Relaxed structures: Fm-3m Mg2Si(110) on P21/c As2Se3(010)

2 cells of Mg2Si(110) on 1 of As2Se3(010), with [1-10] along [100]; the film is strained by −3.4% and −4.4% in the plane and +1.9% along its normal. The learned potential PET-MAD placed the film on the substrate, for up to three pairs of terminations. DFT then relaxed up to 6 Å on each side of the interface, with the rest of the substrate held and the rest of the film rigid, and the same atoms of each slab alone.

The interface (20 As, 40 Mg, 30 Se and 20 Si atoms), relaxed in r2SCAN+rVV10:
110
Lattice="4.3063 0 0 -0.1093 12.1222 0 0 0 60.48" pbc="T T F"
Se 2.314 10.37 7.196
Se 2.379 4.961 7.352
As 3.853 12.05 8.046
As 3.94 3.297 8.188
Se 0.331 7.639 8.245
Se 2.532 1.573 9.185
As 1.745 9.346 9.279
As 1.745 6.024 9.398
Se 0.171 11.004 10.104
Se 0.216 4.325 10.28
Se 4.123 7.921 12.18
Se 4.177 1.185 12.465
As 2.615 6.195 13.028
As 2.608 2.859 13.246
Se 1.805 10.65 13.293
Se 4.013 4.589 14.253
As 0.4 8.92 14.299
As 0.517 0.134 14.518
Se 1.97 7.246 15.08
Se 2.025 1.86 15.365
Se 2.172 10.262 17.171
Se 2.227 4.877 17.456
As 3.68 11.988 18.019
As 3.797 3.203 18.237
Se 0.184 7.533 18.284
Se 2.391 1.472 19.244
As 1.589 9.264 19.29
As 1.582 5.927 19.509
Se 0.02 10.938 20.071
Se 0.074 4.201 20.356
Se 4.123 7.921 22.162
Se 4.177 1.185 22.447
As 2.615 6.195 23.01
As 2.608 2.859 23.228
Se 1.805 10.65 23.275
Se 4.013 4.589 24.235
As 0.4 8.92 24.281
As 0.517 0.134 24.5
Se 1.97 7.246 25.062
Se 2.025 1.86 25.347
Se 2.678 10.883 27.519
Se 2.765 4.802 27.593
As 4.207 0.474 28.365
As 4.22 3.118 28.409
Se 1.053 7.826 28.531
As 2.515 6.181 29.642
As 2.478 9.512 29.593
Se 2.856 1.772 29.995
Se 0.798 4.799 30.693
Se 0.77 10.88 30.663
Si 3.472 1.775 32.523
Mg 1.32 0.242 32.693
Mg 1.308 3.309 32.696
Mg 0.934 6.38 32.717
Si 3.082 7.833 32.681
Mg 0.926 9.294 32.687
Mg 3.198 6.361 34.931
Mg 3.164 9.31 34.922
Mg 3.328 0.243 34.959
Mg 3.289 3.301 34.97
Si 1.097 4.786 34.977
Si 1.041 10.88 34.968
Mg 1.134 0.236 37.24
Si 3.276 1.771 37.224
Mg 1.118 3.307 37.245
Mg 1.077 6.301 37.245
Mg 1.062 9.368 37.239
Si 3.225 7.835 37.257
Mg 3.297 0.275 39.524
Mg 3.261 3.27 39.524
Si 1.099 4.803 39.524
Mg 3.243 6.336 39.524
Mg 3.207 9.331 39.524
Si 1.044 10.864 39.524
Mg 1.135 0.239 41.801
Si 3.279 1.772 41.801
Mg 1.117 3.305 41.802
Mg 1.081 6.3 41.801
Si 3.225 7.834 41.801
Mg 1.062 9.366 41.802
Mg 3.297 0.275 44.079
Mg 3.261 3.27 44.079
Si 1.099 4.803 44.079
Mg 3.243 6.336 44.079
Mg 3.207 9.331 44.079
Si 1.044 10.864 44.079
Mg 1.135 0.239 46.356
Si 3.279 1.772 46.356
Mg 1.117 3.305 46.357
Mg 1.081 6.3 46.356
Si 3.225 7.834 46.356
Mg 1.062 9.366 46.357
Mg 3.297 0.275 48.634
Mg 3.261 3.27 48.634
Si 1.099 4.803 48.634
Mg 3.243 6.336 48.634
Mg 3.207 9.331 48.634
Si 1.044 10.864 48.634
Mg 1.139 0.215 50.927
Si 3.282 1.773 50.93
Mg 1.118 3.331 50.929
Mg 1.084 6.276 50.927
Si 3.227 7.835 50.93
Mg 1.063 9.392 50.929
Mg 3.305 0.183 53.101
Mg 3.254 3.357 53.107
Mg 3.25 6.244 53.101
Mg 3.2 9.418 53.107
Si 1.098 4.803 53.229
Si 1.043 10.864 53.229

The strained slab of Fm-3m Mg2Si(110) alone (40 Mg and 20 Si atoms), relaxed in r2SCAN+rVV10:
60
Lattice="4.3063 0 0 -0.1093 12.1222 0 0 0 33.6" pbc="T T F"
Si 3.275 1.78 6.501
Si 3.221 7.841 6.501
Mg 1.126 0.34 6.617
Mg 1.118 3.22 6.619
Mg 1.071 6.401 6.617
Mg 1.063 9.281 6.618
Mg 3.292 0.308 8.812
Mg 3.257 3.252 8.813
Si 1.094 4.811 8.789
Mg 3.238 6.369 8.812
Mg 3.203 9.313 8.813
Si 1.04 10.872 8.789
Mg 1.129 0.253 11.1
Si 3.274 1.78 11.115
Mg 1.113 3.306 11.1
Mg 1.074 6.315 11.1
Si 3.219 7.841 11.115
Mg 1.058 9.367 11.1
Mg 3.291 0.282 13.373
Mg 3.254 3.277 13.372
Si 1.092 4.811 13.372
Mg 3.236 6.343 13.373
Mg 3.2 9.338 13.372
Si 1.038 10.872 13.372
Mg 1.129 0.246 15.65
Si 3.273 1.78 15.65
Mg 1.074 6.308 15.65
Si 3.218 7.841 15.65
Mg 1.11 3.313 15.65
Mg 1.056 9.374 15.65
Mg 3.291 0.282 17.928
Mg 3.254 3.277 17.927
Si 1.092 4.811 17.927
Mg 3.236 6.343 17.928
Mg 3.2 9.338 17.927
Si 1.038 10.872 17.927
Mg 1.129 0.246 20.205
Si 3.273 1.78 20.205
Mg 1.11 3.313 20.205
Mg 1.074 6.308 20.205
Si 3.218 7.841 20.205
Mg 1.056 9.374 20.205
Mg 3.291 0.282 22.483
Mg 3.254 3.277 22.482
Si 1.092 4.811 22.482
Mg 3.236 6.343 22.483
Mg 3.2 9.338 22.482
Si 1.038 10.872 22.482
Mg 1.132 0.222 24.776
Si 3.275 1.781 24.778
Mg 1.111 3.339 24.778
Mg 1.077 6.283 24.776
Si 3.22 7.842 24.778
Mg 1.056 9.4 24.778
Mg 3.298 0.19 26.95
Mg 3.243 6.251 26.95
Mg 3.247 3.365 26.955
Mg 3.193 9.426 26.955
Si 1.091 4.811 27.078
Si 1.036 10.872 27.078
